Relaxed point defects in AlP (P63mc)

Each is one defect in a periodic cell, named by the atoms that it adds and removes. Nearby atoms may have rearranged, and its site needn't be the most stable one. Unless it was free, the lattice is the bulk crystal's, which may come from another functional.

One interstitial H atom (Al24HP24, charge +1), loosely relaxed in r2SCAN+rVV10:
49
Lattice="7.7213 0 -6.3416 -3.8607 6.6868 -6.3416 3.8607 6.6868 6.3416" pbc="T T T"
H 5.058 8.863 -10.196
Al 3.856 4.452 -9.501
Al 1.924 7.75 -9.475
P 3.847 4.46 -7.138
P 1.92 7.794 -7.128
P 5.777 7.813 -7.105
Al 3.828 8.947 -6.363
Al 1.918 5.563 -6.343
Al 5.764 5.571 -6.334
P 7.543 2.412 -4.088
P 3.91 2.243 -3.973
P -1.934 5.538 -4.005
P 1.941 5.581 -3.976
P 5.747 5.64 -3.971
P 0.058 8.938 -3.982
P 7.74 8.93 -3.975
P 3.88 8.955 -3.993
P 5.808 12.258 -3.984
Al 1.957 1.134 -3.181
Al 0.02 4.45 -3.205
Al 3.862 4.468 -3.163
Al 7.678 4.607 -3.164
Al 1.991 7.807 -3.18
Al 5.797 7.852 -3.173
Al 3.862 11.17 -3.182
Al -1.585 7.59 -3.032
P 1.906 1.135 -0.797
P -0.025 4.506 -0.839
P 3.849 4.459 -0.793
P 7.7 4.481 -0.806
P 1.921 7.808 -0.811
P 5.773 7.815 -0.803
P 9.614 7.796 -0.834
P -0.017 11.15 -0.803
P 3.846 11.156 -0.81
Al -0.056 2.268 -0.138
Al 3.845 2.23 -0.022
Al 1.919 5.58 -0.022
Al 5.769 5.59 -0.003
Al 9.642 5.581 -0.016
Al 0.009 8.931 0.002
Al 3.847 8.927 -0.015
Al 7.705 8.917 -0.012
Al 1.916 12.272 -0.044
P 1.936 5.579 2.351
P 5.795 5.595 2.37
P 3.884 8.917 2.358
Al 1.945 7.808 3.14
Al 3.866 4.486 3.175

One interstitial H atom (Al24HP24, charge -1), loosely relaxed in r2SCAN+rVV10:
49
Lattice="7.7213 0 -6.3416 -3.8607 6.6868 -6.3416 3.8607 6.6868 6.3416" pbc="T T T"
H 4.041 6.781 -12.032
Al 3.891 4.496 -9.487
Al 1.987 7.816 -9.492
P 3.838 4.482 -7.113
P 1.972 7.804 -7.115
P 5.816 7.782 -7.094
Al 3.87 2.251 -6.365
Al 5.831 5.53 -6.338
Al 1.867 5.561 -6.329
Al 3.891 8.93 -6.32
Al 5.865 12.304 -6.319
Al 7.772 1.877 -6.234
Al -2.209 5.781 -6.23
P 3.93 2.254 -3.995
P 5.837 5.603 -3.952
P 0.033 8.927 -3.971
P 7.758 8.956 -3.975
P 7.777 2.263 -3.9
P -1.869 5.579 -3.891
P 1.955 5.577 -3.944
P 3.891 8.952 -3.938
P 5.808 12.274 -3.939
Al 1.988 1.146 -3.23
Al 3.905 4.477 -3.177
Al 1.962 7.813 -3.166
Al 5.831 7.836 -3.168
Al 0.044 4.446 -3.088
Al 7.763 4.491 -3.135
Al -1.891 7.809 -3.123
Al 3.874 11.181 -3.097
P 2.06 1.184 -0.891
P 9.611 7.802 -0.851
P 3.889 4.484 -0.802
P 7.758 4.478 -0.763
P 1.936 7.771 -0.793
P 5.781 7.835 -0.791
P -0.025 11.101 -0.845
P -0.005 4.307 -0.724
P 3.731 11.219 -0.731
Al 3.926 2.262 -0.005
Al 1.896 5.52 -0.021
Al 5.816 5.595 -0.008
Al 0.024 8.909 -0.005
Al 3.84 8.973 -0.018
P 1.958 5.592 2.355
P 5.823 5.593 2.362
P 3.901 8.937 2.358
Al 3.887 4.476 3.143
Al 1.966 7.822 3.135

One interstitial H atom (Al24HP24, atomic moments summing to 0.5 μB), relaxed in r2SCAN+rVV10:
49
Lattice="7.7213 0 -6.3416 -3.8607 6.6868 -6.3416 3.8607 6.6868 6.3416" pbc="T T T"
H 3.892 6.796 -12.069
Al 3.891 4.482 -9.491
Al 1.966 7.817 -9.488
P 3.863 4.466 -7.117
P 1.948 7.808 -7.114
P 5.804 7.794 -7.117
Al 3.86 2.24 -6.328
Al 7.73 2.179 -6.315
Al -1.949 5.596 -6.32
Al 1.93 5.576 -6.323
Al 5.808 5.563 -6.326
Al 0.023 8.925 -6.325
Al 3.881 8.925 -6.324
Al 5.836 12.28 -6.32
P 3.9 2.244 -3.956
P 5.825 5.589 -3.95
P 0.027 8.928 -3.952
P 7.752 8.942 -3.956
P 7.753 2.253 -3.939
P -1.893 5.584 -3.944
P 1.961 5.587 -3.946
P 3.894 8.934 -3.949
P 5.817 12.276 -3.944
Al 1.962 1.131 -3.183
Al 3.894 4.472 -3.16
Al 1.963 7.818 -3.161
Al 5.825 7.819 -3.163
Al 0.036 4.465 -3.147
Al 7.757 4.486 -3.148
Al -1.903 7.813 -3.149
Al 3.884 11.161 -3.149
P 1.963 1.129 -0.807
P 0.012 4.438 -0.774
P 3.876 4.459 -0.786
P 7.744 4.468 -0.776
P 1.936 7.799 -0.788
P 5.8 7.809 -0.788
P 9.638 7.811 -0.808
P 0.014 11.131 -0.803
P 3.858 11.152 -0.776
Al 1.939 5.567 0.004
Al 5.807 5.578 0.003
Al 0.01 8.911 0.012
Al 3.866 8.92 0.003
P 1.965 5.588 2.379
P 5.824 5.59 2.377
P 3.892 8.932 2.378
Al 3.895 4.475 3.165
Al 1.962 7.817 3.159
